Relaxed crystal structures

Zr3Pt4 (R-3), relaxed in r2SCAN:
{"group": "R-3", "cell": {"a": 12.608, "c": 5.545}, "sites": [["Zr", "18f", 0.0431, 0.2157, 0.2276], ["Pt", "3a", 0, 0, 0], ["Pt", "3b", 0, 0, 0.5], ["Pt", "18f", 0.054, 0.2703, 0.7109]]}

La3Ir4 (R-3), relaxed in r2SCAN:
{"group": "R-3", "cell": {"a": 14.113, "c": 5.607}, "sites": [["La", "18f", 0.0574, 0.2016, 0.256], ["Ir", "3a", 0, 0, 0], ["Ir", "3b", 0, 0, 0.5], ["Ir", "18f", 0.0746, 0.3197, 0.7512]]}

La3Pt4 (R-3), no spin, relaxed in r2SCAN:
{"group": "R-3", "cell": {"a": 13.926, "c": 5.825}, "sites": [["La", "18f", 0.042, 0.2086, 0.241], ["Pt", "3a", 0, 0, 0], ["Pt", "3b", 0, 0, 0.5], ["Pt", "18f", 0.0576, 0.2789, 0.7205]]}

YPt7Si6 (R-3m), relaxed in r2SCAN:
{"group": "R-3m", "cell": {"a": 11.412, "c": 6.587}, "sites": [["Y", "3a", 0, 0, 0], ["Pt", "3b", 0, 0, 0.5], ["Pt", "18f", 0.2506, 0, 0], ["Si", "18h", 0.1099, 0.8901, 0.6856]]}

Y3IrPd3 (R-3), relaxed in r2SCAN:
{"group": "R-3", "cell": {"a": 13.095, "c": 5.777}, "sites": [["Y", "18f", 0.0393, 0.2024, 0.2417], ["Ir", "3a", 0, 0, 0], ["Ir", "3b", 0, 0, 0.5], ["Pd", "18f", 0.0523, 0.2743, 0.7219]]}

Zr7SiAs6 (R-3), relaxed in r2SCAN:
{"group": "R-3", "cell": {"a": 10.193, "c": 9.484}, "sites": [["Zr", "3a", 0, 0, 0], ["Si", "3b", 0, 0, 0.5], ["Zr", "18f", 0.1519, 0.4393, 0.0083], ["As", "18f", 0.14, 0.4285, 0.5025]]}

HeSc7As7 (R3), no spin, relaxed in r2SCAN:
{"group": "R3", "cell": {"a": 10.347, "c": 9.576}, "sites": [["Sc", "3a", 0, 0, 0], ["As", "3a", 0, 0, 0.5126], ["He", "3a", 0, 0, 0.2538], ["Sc", "9b", 0.1403, 0.4251, 0.0054], ["Sc", "9b", 0.8562, 0.5702, 0.0048], ["As", "9b", 0.1422, 0.4284, 0.5052], ["As", "9b", 0.8636, 0.58, 0.5007]]}

Y3Ni3Ir (R-3), relaxed in r2SCAN:
{"group": "R-3", "cell": {"a": 12.716, "c": 5.584}, "sites": [["Y", "18f", 0.0407, 0.2084, 0.2421], ["Ir", "3a", 0, 0, 0], ["Ir", "3b", 0, 0, 0.5], ["Ni", "18f", 0.0563, 0.2818, 0.7287]]}

Y3Pt4 (R-3), relaxed in MS2:
{"group": "R-3", "cell": {"a": 13.134, "c": 5.671}, "sites": [["Y", "18f", 0.0431, 0.2101, 0.2383], ["Pt", "3a", 0, 0, 0], ["Pt", "3b", 0, 0, 0.5], ["Pt", "18f", 0.0542, 0.2741, 0.7229]]}

Y6Pt7Cu (R-3), relaxed in r2SCAN:
{"group": "R-3", "cell": {"a": 13.205, "c": 5.675}, "sites": [["Y", "18f", 0.0431, 0.2133, 0.2286], ["Pt", "3a", 0, 0, 0], ["Cu", "3b", 0, 0, 0.5], ["Pt", "18f", 0.0537, 0.2698, 0.715]]}

Y6Pt7Ag (R-3), relaxed in MS2:
{"group": "R-3", "cell": {"a": 13.104, "c": 5.738}, "sites": [["Y", "18f", 0.0447, 0.2183, 0.2175], ["Pt", "3a", 0, 0, 0], ["Ag", "3b", 0, 0, 0.5], ["Pt", "18f", 0.0541, 0.268, 0.7081]]}

Y6Pt7Zn (R-3), relaxed in r2SCAN:
{"group": "R-3", "cell": {"a": 13.135, "c": 5.771}, "sites": [["Y", "18f", 0.0436, 0.2195, 0.2133], ["Pt", "3a", 0, 0, 0], ["Zn", "3b", 0, 0, 0.5], ["Pt", "18f", 0.0527, 0.2642, 0.7035]]}

Y6NiPt7 (R-3), relaxed in r2SCAN:
{"group": "R-3", "cell": {"a": 13.164, "c": 5.666}, "sites": [["Y", "18f", 0.0418, 0.2084, 0.2393], ["Pt", "3a", 0, 0, 0], ["Ni", "3b", 0, 0, 0.5], ["Pt", "18f", 0.0529, 0.2715, 0.7217]]}

Lu6Pt7Cu (R-3), relaxed in MS2:
{"group": "R-3", "cell": {"a": 12.808, "c": 5.574}, "sites": [["Lu", "18f", 0.0443, 0.2159, 0.2244], ["Pt", "3a", 0, 0, 0], ["Cu", "3b", 0, 0, 0.5], ["Pt", "18f", 0.0524, 0.266, 0.7128]]}

NaLu6Pt7 (R-3), relaxed in MS2:
{"group": "R-3", "cell": {"a": 12.678, "c": 5.799}, "sites": [["Lu", "18f", 0.0469, 0.2287, 0.1897], ["Pt", "3a", 0, 0, 0], ["Na", "3b", 0, 0, 0.5], ["Pt", "18f", 0.0519, 0.2566, 0.6865]]}

Lu6MgPt7 (R-3), relaxed in MS2:
{"group": "R-3", "cell": {"a": 12.602, "c": 5.802}, "sites": [["Lu", "18f", 0.0467, 0.2328, 0.1779], ["Pt", "3a", 0, 0, 0], ["Mg", "3b", 0, 0, 0.5], ["Pt", "18f", 0.0493, 0.245, 0.674]]}
